Relaxed surfaces of NaBi2Ta7W6 (P4/mmm)

Miller indices refer to the conventional cell with roughly a = 3.3 Å, c = 27.7 Å. A slab's termination, or an adsorbate's site, needn't be the most stable one. Unless it was free, the lattice is the bulk crystal's, which may come from another functional.

A (001) slab (4 Bi, 2 Na, 14 Ta and 12 W atoms), relaxed in r2SCAN:
32
Lattice="4.6321 0 0 0 4.6321 0 0 0 42.9816" pbc="T T F"
Na 0 0 7.735
Bi 2.316 0 10.064
Bi 0 2.316 10.064
Ta 0 0 12.044
Ta 2.316 2.316 12.045
W 2.316 0 13.512
W 0 2.316 13.512
Ta 0 0 15.132
Ta 2.316 2.316 15.132
W 2.316 0 16.72
W 0 2.316 16.72
Ta 0 0 18.307
Ta 2.316 2.316 18.307
W 2.316 0 19.902
W 0 2.316 19.902
Ta 0 0 21.491
Ta 2.316 2.316 21.491
W 2.316 0 23.08
W 0 2.316 23.08
Ta 0 0 24.674
Ta 2.316 2.316 24.675
W 2.316 0 26.262
W 0 2.316 26.262
Ta 0 0 27.85
Ta 2.316 2.316 27.849
W 2.316 0 29.47
W 0 2.316 29.47
Ta 0 0 30.937
Ta 2.316 2.316 30.938
Bi 2.316 0 32.917
Bi 0 2.316 32.917
Na 2.316 2.316 35.246

A (110) slab (10 Bi, 5 Na, 35 Ta and 30 W atoms), relaxed in r2SCAN:
80
Lattice="4.6321 0 0 0 28.0816 0 0 0 24.1642" pbc="T T F"
Bi 2.316 3.54 6.343
Bi 2.316 24.541 6.343
Na 0 0 6.554
Ta 0 4.83 7.427
Ta 0 23.252 7.427
W 2.316 6.274 7.504
W 2.316 21.808 7.504
Ta 0 7.788 7.583
W 2.316 9.359 7.58
Ta 0 10.905 7.586
W 2.316 12.462 7.592
Ta 0 14.041 7.57
W 2.316 15.62 7.592
Ta 0 17.177 7.586
W 2.316 18.723 7.58
Ta 0 20.294 7.583
Na 2.316 0 9.398
Bi 0 2.582 9.4
Bi 0 25.5 9.4
Ta 2.316 4.548 9.577
Ta 2.316 23.534 9.577
W 0 6.057 9.772
Ta 2.316 7.683 9.82
W 0 9.267 9.82
Ta 2.316 10.861 9.829
W 0 12.454 9.807
Ta 2.316 14.041 9.821
W 0 15.628 9.807
Ta 2.316 17.22 9.829
W 0 18.815 9.82
Ta 2.316 20.398 9.82
W 0 22.025 9.772
Na 0 0 12.082
Bi 2.316 2.633 12.082
Ta 0 4.489 12.082
W 2.316 5.956 12.082
Ta 0 7.613 12.082
W 2.316 9.235 12.082
Ta 0 10.837 12.082
W 2.316 12.451 12.082
Ta 0 14.041 12.082
W 2.316 15.631 12.082
Ta 0 17.245 12.082
W 2.316 18.847 12.082
Ta 0 20.468 12.082
W 2.316 22.125 12.082
Ta 0 23.593 12.082
Bi 2.316 25.449 12.082
Ta 2.316 7.683 14.344
W 0 9.267 14.344
Ta 2.316 10.861 14.335
Ta 2.316 14.041 14.343
Ta 2.316 17.22 14.335
W 0 18.815 14.344
Ta 2.316 20.398 14.344
W 0 6.057 14.392
W 0 12.454 14.357
W 0 15.628 14.357
W 0 22.025 14.392
Ta 2.316 4.548 14.587
Ta 2.316 23.534 14.587
Na 2.316 0 14.766
Bi 0 2.582 14.764
Bi 0 25.5 14.764
Ta 0 7.788 16.581
W 2.316 9.359 16.584
Ta 0 10.905 16.578
W 2.316 12.462 16.572
Ta 0 14.041 16.594
W 2.316 15.62 16.572
Ta 0 17.177 16.578
W 2.316 18.723 16.584
Ta 0 20.294 16.581
Ta 0 4.83 16.737
W 2.316 6.274 16.66
W 2.316 21.808 16.66
Ta 0 23.252 16.737
Na 0 0 17.61
Bi 2.316 3.54 17.821
Bi 2.316 24.541 17.821

A (111) slab (10 Bi, 5 Na, 35 Ta and 30 W atoms), relaxed in r2SCAN with the first 29 atoms held:
80
Lattice="4.6321 0 0 2.316 28.177 0 0 0 26.2291" pbc="T T F"
W 2.316 18.367 11.092
Ta 4.632 19.953 11.223
W 2.316 21.567 11.356
Ta 4.632 23.033 11.477
Bi 2.316 25.036 11.643
Na 4.632 27.606 11.854
Bi 4.632 1.999 12.066
Ta 2.316 4.002 12.232
W 4.632 5.468 12.353
Ta 2.316 7.082 12.486
W 4.632 8.668 12.616
Ta 2.316 10.247 12.747
W 4.632 11.839 12.878
Ta 2.316 13.422 13.009
W 4.632 15.006 13.139
Ta 2.316 16.597 13.27
W 4.632 18.177 13.401
Ta 2.316 19.762 13.531
W 4.632 21.376 13.665
Ta 2.316 22.842 13.785
Bi 4.632 24.846 13.951
Na 2.316 27.415 14.163
Bi 2.316 1.808 14.375
Ta 4.632 3.812 14.54
W 2.316 5.278 14.661
Ta 4.632 6.892 14.794
W 2.316 8.477 14.925
Ta 4.632 10.057 15.055
W 2.316 11.648 15.186
Bi 4.632 3.592 6.393
Ta 2.316 4.672 7.631
W 4.632 6.114 7.832
Ta 2.316 7.617 8.013
W 4.632 9.184 8.125
Ta 2.316 10.714 8.258
Bi 4.632 24.431 8.261
W 4.632 12.262 8.394
Ta 2.316 13.831 8.5
Na 2.316 26.662 8.542
W 4.632 15.393 8.649
Ta 2.316 16.955 8.756
W 4.632 18.506 8.873
Ta 2.316 20.091 9.013
W 4.632 21.63 9.112
Ta 2.316 23.09 9.255
Bi 2.316 2.291 9.44
Ta 4.632 4.232 9.77
W 2.316 5.727 10.063
Ta 4.632 7.336 10.236
W 2.316 8.905 10.358
Ta 4.632 10.479 10.498
W 2.316 12.058 10.607
Ta 4.632 13.631 10.751
W 2.316 15.21 10.859
Ta 4.632 16.791 11
Ta 4.632 13.214 15.274
W 2.316 14.787 15.414
Ta 4.632 16.365 15.521
W 2.316 17.938 15.657
Ta 4.632 19.507 15.78
W 2.316 21.114 15.957
Ta 4.632 22.604 16.292
Bi 2.316 24.567 16.545
Ta 2.316 3.753 16.766
W 4.632 5.216 16.904
Ta 2.316 6.754 17.004
W 4.632 8.334 17.158
Na 2.316 0.16 17.322
Ta 2.316 9.89 17.277
W 4.632 11.457 17.394
Ta 2.316 13.019 17.533
W 4.632 14.588 17.631
Bi 4.632 2.413 17.766
Ta 2.316 16.128 17.762
W 4.632 17.661 17.894
Ta 2.316 19.219 18.001
W 4.632 20.713 18.205
Ta 2.316 22.144 18.372
Bi 4.632 23.198 19.711
Na 2.316 25.321 19.745

A (112) slab (10 Bi, 5 Na, 35 Ta and 30 W atoms), relaxed in r2SCAN with the first 34 atoms held:
80
Lattice="4.6321 0 0 0 28.4611 0 0 0 27.7716" pbc="T T F"
Ta 0 13.1 11.601
Na 2.316 27.33 11.601
W 2.316 14.667 11.859
Bi 0 1.413 12.02
Ta 0 16.243 12.119
Ta 2.316 3.397 12.347
W 2.316 17.807 12.377
W 0 4.848 12.587
Ta 0 19.377 12.636
Ta 2.316 6.446 12.85
W 2.316 20.975 12.9
W 0 8.016 13.109
Ta 0 22.426 13.139
Ta 2.316 9.579 13.367
Bi 2.316 24.409 13.466
W 0 11.155 13.627
Ta 2.316 12.723 13.886
Na 0 26.953 13.886
W 0 14.29 14.144
Bi 2.316 1.037 14.305
Ta 2.316 15.866 14.404
Ta 0 3.02 14.633
W 0 17.43 14.662
W 2.316 4.471 14.872
Ta 2.316 19 14.921
Ta 0 6.069 15.136
W 0 20.598 15.185
W 2.316 7.639 15.395
Ta 2.316 22.049 15.424
Ta 0 9.202 15.652
Bi 0 24.032 15.751
W 2.316 10.778 15.912
Ta 0 12.346 16.171
Na 2.316 26.576 16.171
Bi 0 3.705 6.267
Na 0 0.92 7.624
Ta 2.316 4.487 7.76
W 0 5.893 8.119
Ta 2.316 7.36 8.434
W 0 8.906 8.665
Ta 2.316 10.412 8.923
W 0 11.934 9.16
Ta 2.316 13.495 9.396
Bi 2.316 1.982 9.468
W 0 15.042 9.667
Ta 0 3.866 9.865
Ta 2.316 16.594 9.919
W 0 18.135 10.169
Bi 0 24.169 10.181
W 2.316 5.3 10.305
Ta 2.316 19.706 10.445
Ta 0 6.887 10.63
W 0 21.239 10.677
W 2.316 8.436 10.879
Ta 2.316 22.692 10.936
Ta 0 9.993 11.14
W 2.316 11.554 11.371
W 2.316 13.891 16.401
Ta 0 15.453 16.632
Ta 2.316 2.754 16.836
W 2.316 17.009 16.892
W 0 4.206 17.094
Ta 0 18.558 17.142
Ta 2.316 5.739 17.327
W 2.316 20.145 17.467
Bi 0 1.276 17.591
W 0 7.31 17.602
Ta 2.316 8.852 17.853
Ta 0 21.58 17.906
W 0 10.404 18.105
Bi 2.316 23.464 18.304
Ta 2.316 11.95 18.375
W 0 13.512 18.612
Ta 2.316 15.034 18.848
W 0 16.539 19.106
Ta 2.316 18.086 19.337
W 0 19.552 19.653
Ta 2.316 20.958 20.012
Na 0 24.525 20.148
Bi 0 21.74 21.505

A (113) slab (10 Bi, 5 Na, 35 Ta and 30 W atoms), relaxed in r2SCAN with the first 41 atoms held:
80
Lattice="4.6321 0 0 2.316 28.9284 0 0 0 29.399" pbc="T T F"
Bi 4.632 0.834 11.946
W 2.316 10.975 12.07
W 4.632 20.821 12.12
Ta 2.316 2.786 12.429
Ta 4.632 12.517 12.451
Ta 2.316 22.249 12.473
W 4.632 4.213 12.783
W 2.316 14.06 12.833
Bi 4.632 24.2 12.956
Ta 2.316 5.785 13.172
Ta 4.632 15.61 13.217
W 4.632 7.33 13.554
W 2.316 17.148 13.597
Na 2.316 26.703 13.575
Ta 2.316 8.868 13.934
Ta 4.632 18.693 13.979
Bi 2.316 0.278 14.195
W 4.632 10.419 14.318
W 2.316 20.265 14.368
Ta 4.632 2.229 14.678
Ta 2.316 11.961 14.7
Ta 4.632 21.693 14.722
W 2.316 3.657 15.031
W 4.632 13.503 15.081
Bi 2.316 23.644 15.204
Ta 4.632 5.229 15.42
Ta 2.316 15.054 15.465
W 2.316 6.774 15.802
W 4.632 16.592 15.845
Na 4.632 26.147 15.824
Ta 4.632 8.312 16.183
Ta 2.316 18.137 16.228
Bi 2.316 28.65 16.443
W 2.316 9.862 16.566
W 4.632 19.709 16.616
Ta 2.316 1.673 16.926
Ta 4.632 11.405 16.948
Ta 2.316 21.136 16.97
W 4.632 3.101 17.279
W 2.316 12.947 17.329
Bi 4.632 23.088 17.453
Bi 4.632 4.457 5.879
Na 4.632 1.656 7.085
Ta 2.316 4.369 7.714
W 4.632 5.614 8.43
Ta 2.316 7.047 8.834
Bi 2.316 1.801 9.233
W 4.632 8.561 9.184
Ta 2.316 10.045 9.557
W 4.632 11.547 9.919
Ta 4.632 3.458 10.152
Ta 2.316 13.094 10.282
W 2.316 4.839 10.508
W 4.632 14.616 10.681
Na 4.632 27.815 10.757
Ta 4.632 6.4 11.004
Ta 2.316 16.154 11.059
W 2.316 7.923 11.364
W 4.632 17.684 11.431
Ta 4.632 9.451 11.738
Ta 2.316 19.262 11.823
Ta 2.316 4.657 17.574
Ta 4.632 14.47 17.659
W 4.632 6.237 17.966
W 2.316 15.999 18.042
Ta 2.316 7.767 18.337
Ta 4.632 17.521 18.409
Na 2.316 25.175 18.643
W 4.632 9.307 18.717
W 2.316 19.082 18.849
Ta 2.316 10.827 19.115
Ta 4.632 20.494 19.351
W 4.632 12.371 19.476
Ta 2.316 13.873 19.848
Bi 2.316 22.254 20.057
W 4.632 15.357 20.209
Ta 2.316 16.868 20.573
W 4.632 18.317 20.979
Ta 2.316 19.676 21.453
Bi 4.632 20.512 22.861

A (101) slab (8 Bi, 4 Na, 28 Ta and 24 W atoms), relaxed in r2SCAN with the first 25 atoms held:
64
Lattice="3.2754 0 0 0 28.272 0 0 0 27.6146" pbc="T T F"
W 1.638 5.45 11.405
Ta 0 19.886 11.44
W 1.638 8.639 11.777
Ta 0 22.955 11.798
W 1.638 11.799 12.146
Na 0 27.513 12.33
W 1.638 14.955 12.514
Ta 0 3.799 12.862
W 1.638 18.115 12.883
Ta 0 6.868 13.22
W 1.638 21.305 13.255
Ta 0 10.023 13.588
Bi 1.638 24.762 13.658
Ta 0 13.187 13.957
Bi 1.638 1.613 14.255
Ta 0 16.352 14.326
W 1.638 5.07 14.659
Ta 0 19.506 14.694
W 1.638 8.259 15.031
Ta 0 22.576 15.052
W 1.638 11.419 15.399
Na 0 27.134 15.583
W 1.638 14.576 15.767
Ta 0 3.419 16.115
W 1.638 17.736 16.136
Bi 1.638 3.801 6.741
Ta 0 13.758 7.71
Na 0 1.292 7.93
Ta 0 17.007 8.091
W 1.638 6.296 8.315
Ta 0 20.144 8.269
Ta 0 22.801 8.304
W 1.638 8.96 8.571
W 1.638 12.103 8.926
Ta 0 4.418 9.312
W 1.638 15.245 9.293
W 1.638 18.446 9.642
Bi 1.638 24.813 9.795
W 1.638 21.608 9.985
Ta 0 7.339 10.104
Ta 0 10.403 10.334
Bi 1.638 2.232 10.717
Ta 0 13.548 10.763
Ta 0 16.714 11.119
Ta 0 6.551 16.433
W 1.638 20.964 16.508
Ta 0 9.68 16.796
Ta 0 12.802 17.145
Bi 1.638 24.195 17.187
Ta 0 15.957 17.611
Ta 0 19.114 17.806
W 1.638 4.832 17.909
Bi 1.638 1.635 18.139
W 1.638 8.01 18.263
W 1.638 11.15 18.647
Ta 0 22.019 18.618
W 1.638 14.069 18.759
W 1.638 17.608 19.253
Ta 0 3.676 19.605
Ta 0 6.336 19.624
W 1.638 20.231 19.668
Ta 0 9.431 19.855
Na 0 25.188 19.959
Bi 1.638 22.712 21.197

A (103) slab (8 Bi, 4 Na, 28 Ta and 24 W atoms), relaxed in r2SCAN with the first 27 atoms held:
64
Lattice="3.2754 0 0 0 29.7511 0 0 0 29.4468" pbc="T T F"
Bi 1.638 29.481 12.483
Ta 0 5.084 12.622
W 1.638 10.131 12.653
Ta 0 15.178 12.684
W 1.638 20.245 12.722
Na 0 26.506 13.178
W 1.638 3.015 13.633
Ta 0 8.082 13.671
W 1.638 13.13 13.702
Ta 0 18.176 13.733
Bi 1.638 23.531 13.872
Ta 0 1.086 14.693
W 1.638 6.046 14.694
Ta 0 11.089 14.723
W 1.638 16.133 14.753
Ta 0 21.093 14.754
Bi 1.638 28.399 15.575
Ta 0 4.003 15.714
W 1.638 9.049 15.744
Ta 0 14.097 15.776
W 1.638 19.164 15.814
Na 0 25.424 16.269
W 1.638 1.933 16.725
Ta 0 7 16.763
W 1.638 12.048 16.794
Ta 0 17.094 16.825
Bi 1.638 22.449 16.963
W 1.638 5.545 7.622
Ta 0 3.543 8.421
W 1.638 7.886 8.567
Bi 1.638 1.049 8.997
Ta 0 6.166 9.729
Ta 0 16.1 9.771
Na 0 27.645 9.787
W 1.638 11.244 9.851
Bi 1.638 24.301 10.268
W 1.638 4.071 10.538
Ta 0 9.191 10.555
W 1.638 14.187 10.601
Ta 0 19.221 10.869
Ta 0 2.125 11.552
W 1.638 17.18 11.633
W 1.638 7.17 11.659
Ta 0 12.186 11.675
Ta 0 22.189 11.66
W 1.638 4.96 17.818
Ta 0 10.028 17.764
W 1.638 15.013 17.776
Ta 0 29.728 17.783
Ta 0 20.058 17.897
Ta 0 2.918 18.584
W 1.638 8.025 18.829
Ta 0 12.997 18.879
W 1.638 18.088 18.916
Bi 1.638 27.627 19.189
Ta 0 6.061 19.652
Ta 0 15.977 19.71
Na 0 24.316 19.669
W 1.638 10.993 19.856
Bi 1.638 21.117 20.45
Ta 0 9.129 20.698
W 1.638 14.194 20.886
Ta 0 18.623 21.011
W 1.638 16.565 21.768
